Relaxed structures: Cu3Sn with Au on 6 of 30 Cu sites and Zn on 2 of 10 Sn sites

The cell and atoms relaxed within their starting symmetry. The learned potential PET-MAD chose the sites of any additives.

The crystal (Au6Cu24Sn8Zn2), relaxed in r2SCAN:
{"group": "Pm", "cell": {"a": 5.49, "b": 4.337, "c": 24.738, "beta": 95.8}, "sites": [["Au", "1a", 0.1463, 0, 0.8217], ["Au", "1a", 0.5693, 0, 0.6332], ["Au", "1a", 0.7736, 0, 0.0362], ["Au", "1b", 0.0332, 0.5, 0.5709], ["Au", "1b", 0.2408, 0.5, 0.9714], ["Au", "1b", 0.6212, 0.5, 0.7564], ["Cu", "1a", 0.0664, 0, 0.6358], ["Cu", "1a", 0.2622, 0, 0.0378], ["Cu", "1a", 0.3715, 0, 0.2378], ["Cu", "1a", 0.4625, 0, 0.4294], ["Cu", "1a", 0.5839, 0, 0.1509], ["Cu", "1a", 0.6424, 0, 0.8216], ["Cu", "1a", 0.6706, 0, 0.3407], ["Cu", "1a", 0.7632, 0, 0.5351], ["Cu", "1a", 0.8699, 0, 0.7266], ["Cu", "1a", 0.8789, 0, 0.2368], ["Cu", "1a", 0.9632, 0, 0.4302], ["Cu", "1a", 0.9722, 0, 0.9415], ["Cu", "1b", 0.0437, 0.5, 0.0702], ["Cu", "1b", 0.1218, 0.5, 0.7557], ["Cu", "1b", 0.1371, 0.5, 0.2645], ["Cu", "1b", 0.2242, 0.5, 0.4541], ["Cu", "1b", 0.3183, 0.5, 0.6646], ["Cu", "1b", 0.3476, 0.5, 0.1762], ["Cu", "1b", 0.4171, 0.5, 0.8501], ["Cu", "1b", 0.4377, 0.5, 0.3675], ["Cu", "1b", 0.5391, 0.5, 0.5685], ["Cu", "1b", 0.7516, 0.5, 0.9706], ["Cu", "1b", 0.8436, 0.5, 0.1751], ["Cu", "1b", 0.9281, 0.5, 0.3685], ["Sn", "1a", 0.0819, 0, 0.1409], ["Sn", "1a", 0.1669, 0, 0.3342], ["Sn", "1a", 0.269, 0, 0.5263], ["Sn", "1a", 0.4769, 0, 0.9255], ["Sn", "1b", 0.5361, 0.5, 0.0789], ["Sn", "1b", 0.6415, 0.5, 0.2714], ["Sn", "1b", 0.7272, 0.5, 0.4652], ["Sn", "1b", 0.9118, 0.5, 0.867], ["Zn", "1a", 0.3462, 0, 0.7253], ["Zn", "1b", 0.8415, 0.5, 0.6657]]}
